Relaxed structures: Nb2In5

Films of Nb2In5 with (100) faces were cut to different thicknesses. Each has the bulk's composition, and bare surfaces. The in-plane lattice was held at the bulk's, and all atoms relaxed.

Nb2In5 (P4/mbm), relaxed in PBEsol:
{"group": "P4/mbm", "cell": {"a": 9.993, "c": 2.956}, "sites": [["In", "2c", 0, 0.5, 0.5], ["In", "8j", 0.0617, 0.2072, 0.5], ["Nb", "4g", 0.1799, 0.68, 0]]}

Nb2In5 (P4/mbm), relaxed in r2SCAN+D3(BJ):
{"group": "P4/mbm", "cell": {"a": 10.024, "c": 2.966}, "sites": [["In", "2c", 0, 0.5, 0.5], ["In", "8j", 0.0616, 0.2069, 0.5], ["Nb", "4g", 0.1799, 0.6799, 0]]}

The (100) surface of Nb2In5 (P4/mbm), 5.0 Å film, relaxed in r2SCAN:
7
Lattice="10.0865 0 0 0 2.9783 0 0 0 17.1434" pbc="T T F"
In 7.351 1.489 5.844
In 0.283 1.489 7.164
Nb 7.735 0 8.366
In 5.043 1.489 8.572
Nb 2.352 0 8.778
In 9.804 1.489 9.979
In 2.735 1.489 11.299

The (100) surface of Nb2In5 (P4/mbm), 5.0 Å film, relaxed in PBEsol:
7
Lattice="9.9927 0 0 0 2.9559 0 0 0 17.1434" pbc="T T F"
In 7.322 1.478 5.874
In 0.293 1.478 7.173
Nb 7.654 0 8.375
In 4.996 1.478 8.572
Nb 2.339 0 8.769
In 9.7 1.478 9.97
In 2.671 1.478 11.27

The (100) surface of Nb2In5 (P4/mbm), 5.0 Å film, relaxed in r2SCAN+D3(BJ):
7
Lattice="10.0244 0 0 0 2.9655 0 0 0 17.1434" pbc="T T F"
In 7.273 1.483 5.85
In 0.27 1.483 7.16
Nb 7.691 0 8.37
In 5.012 1.483 8.572
Nb 2.333 0 8.773
In 9.754 1.483 9.984
In 2.751 1.483 11.294

The (100) surface of Nb2In5 (P4/mbm), 10.0 Å film, relaxed in r2SCAN:
14
Lattice="10.0865 0 0 0 2.9783 0 0 0 22.1438" pbc="T T F"
In 9.57 1.489 6.466
Nb 7.145 0 6.986
In 1.841 1.489 8.028
In 4.896 1.489 8.124
In 8.04 1.489 9.286
Nb 3.198 0 10.234
In 0.613 1.489 10.917
In 5.656 1.489 11.227
Nb 8.241 0 11.91
In 2.997 1.489 12.858
In 9.939 1.489 14.02
In 6.884 1.489 14.116
Nb 2.102 0 15.158
In 4.527 1.489 15.677

The (100) surface of Nb2In5 (P4/mbm), 10.0 Å film, relaxed in PBEsol:
14
Lattice="9.9927 0 0 0 2.9559 0 0 0 22.1438" pbc="T T F"
In 9.486 1.478 6.489
Nb 7.069 0 7.018
In 1.822 1.478 8.059
In 4.844 1.478 8.154
In 7.974 1.478 9.295
Nb 3.169 0 10.254
In 0.61 1.478 10.924
In 5.606 1.478 11.22
Nb 8.166 0 11.89
In 2.978 1.478 12.849
In 9.84 1.478 13.99
In 6.818 1.478 14.085
Nb 2.073 0 15.125
In 4.49 1.478 15.655

The (100) surface of Nb2In5 (P4/mbm), 10.0 Å film, relaxed in r2SCAN+D3(BJ):
14
Lattice="10.0244 0 0 0 2.9655 0 0 0 22.1438" pbc="T T F"
In 9.52 1.483 6.465
Nb 7.095 0 6.985
In 1.827 1.483 8.042
In 4.86 1.483 8.135
In 7.996 1.483 9.281
Nb 3.177 0 10.246
In 0.611 1.483 10.918
In 5.623 1.483 11.225
Nb 8.189 0 11.898
In 2.983 1.483 12.862
In 9.872 1.483 14.009
In 6.84 1.483 14.102
Nb 2.083 0 15.159
In 4.507 1.483 15.678

The (100) surface of Nb2In5 (P4/mbm), 15.0 Å film, relaxed in r2SCAN:
21
Lattice="10.0865 0 0 0 2.9783 0 0 0 27.1442" pbc="T T F"
In 9.587 1.489 6.498
Nb 7.141 0 6.918
In 1.933 1.489 7.962
In 4.934 1.489 8.154
In 8.005 1.489 9.234
Nb 3.26 0 10.273
In 0.646 1.489 10.689
In 5.669 1.489 11.307
Nb 8.235 0 11.81
In 2.974 1.489 12.931
In 0 1.489 13.572
In 7.113 1.489 14.214
Nb 1.851 0 15.334
In 4.417 1.489 15.837
In 9.44 1.489 16.455
Nb 6.826 0 16.871
In 2.081 1.489 17.911
In 5.153 1.489 18.991
In 8.154 1.489 19.182
Nb 2.945 0 20.226
In 0.499 1.489 20.646

The (100) surface of Nb2In5 (P4/mbm), 15.0 Å film, relaxed in PBEsol:
21
Lattice="9.9927 0 0 0 2.9559 0 0 0 27.1442" pbc="T T F"
In 9.502 1.478 6.553
Nb 7.066 0 6.973
In 1.926 1.478 8.007
In 4.888 1.478 8.214
In 7.928 1.478 9.269
Nb 3.229 0 10.317
In 0.642 1.478 10.711
In 5.618 1.478 11.332
Nb 8.167 0 11.818
In 2.959 1.478 12.947
In 0 1.478 13.572
In 7.034 1.478 14.197
Nb 1.826 0 15.326
In 4.375 1.478 15.813
In 9.351 1.478 16.433
Nb 6.763 0 16.827
In 2.065 1.478 17.875
In 5.105 1.478 18.93
In 8.066 1.478 19.138
Nb 2.927 0 20.171
In 0.49 1.478 20.591

The (100) surface of Nb2In5 (P4/mbm), 15.0 Å film, relaxed in r2SCAN+D3(BJ):
21
Lattice="10.0244 0 0 0 2.9655 0 0 0 27.1442" pbc="T T F"
In 9.534 1.483 6.515
Nb 7.09 0 6.933
In 1.921 1.483 7.986
In 4.899 1.483 8.183
In 7.957 1.483 9.245
Nb 3.239 0 10.296
In 0.641 1.483 10.702
In 5.634 1.483 11.325
Nb 8.187 0 11.813
In 2.964 1.483 12.941
In 0 1.483 13.572
In 7.06 1.483 14.203
Nb 1.838 0 15.331
In 4.39 1.483 15.819
In 9.383 1.483 16.442
Nb 6.785 0 16.848
In 2.067 1.483 17.899
In 5.125 1.483 18.961
In 8.103 1.483 19.158
Nb 2.935 0 20.211
In 0.49 1.483 20.629
